Relaxed structures: Y4N3

In Y4N3 at 4 GPa, every N atom was replaced by C, O, P or As. Each began in the structure of Y4N3, and the atoms and the lattice relaxed at 4 GPa within its symmetry.

Y4C3 (R-3m), at 4 GPa, relaxed in r2SCAN (VASP):
{"group": "R-3m", "cell": {"a": 3.571, "c": 35.547}, "sites": [["C", "3a", 0, 0, 0], ["C", "6c", 0, 0, 0.2464], ["Y", "6c", 0, 0, 0.1183], ["Y", "6c", 0, 0, 0.374]]}

Y4C3 (R-3m), at 4 GPa, relaxed in PBEsol (VASP):
{"group": "R-3m", "cell": {"a": 3.526, "c": 34.991}, "sites": [["C", "3a", 0, 0, 0], ["C", "6c", 0, 0, 0.2462], ["Y", "6c", 0, 0, 0.1194], ["Y", "6c", 0, 0, 0.3743]]}

Y4O3 (R-3m), at 4 GPa, relaxed in r2SCAN (VASP):
{"group": "R-3m", "cell": {"a": 3.422, "c": 33.451}, "sites": [["O", "3a", 0, 0, 0], ["O", "6c", 0, 0, 0.2561], ["Y", "6c", 0, 0, 0.1223], ["Y", "6c", 0, 0, 0.3754]]}

Y4O3 (R-3m), at 4 GPa, relaxed in PBEsol (VASP):
{"group": "R-3m", "cell": {"a": 3.38, "c": 33.126}, "sites": [["O", "3a", 0, 0, 0], ["O", "6c", 0, 0, 0.2546], ["Y", "6c", 0, 0, 0.1224], ["Y", "6c", 0, 0, 0.3753]]}

Y4P3 (R-3m), at 4 GPa, relaxed in r2SCAN (VASP):
{"group": "R-3m", "cell": {"a": 3.937, "c": 37.322}, "sites": [["P", "3a", 0, 0, 0], ["P", "6c", 0, 0, 0.2462], ["Y", "6c", 0, 0, 0.1264], ["Y", "6c", 0, 0, 0.3754]]}

Y4P3 (R-3m), at 4 GPa, relaxed in PBEsol (VASP):
{"group": "R-3m", "cell": {"a": 3.891, "c": 36.675}, "sites": [["P", "3a", 0, 0, 0], ["P", "6c", 0, 0, 0.246], ["Y", "6c", 0, 0, 0.127], ["Y", "6c", 0, 0, 0.3756]]}

Y4As3 (R-3m), at 4 GPa, relaxed in r2SCAN (VASP):
{"group": "R-3m", "cell": {"a": 4.027, "c": 37.893}, "sites": [["As", "3a", 0, 0, 0], ["As", "6c", 0, 0, 0.2455], ["Y", "6c", 0, 0, 0.1281], ["Y", "6c", 0, 0, 0.3759]]}

Y4As3 (R-3m), at 4 GPa, relaxed in PBEsol (VASP):
{"group": "R-3m", "cell": {"a": 3.985, "c": 37.227}, "sites": [["As", "3a", 0, 0, 0], ["As", "6c", 0, 0, 0.2453], ["Y", "6c", 0, 0, 0.1286], ["Y", "6c", 0, 0, 0.3761]]}
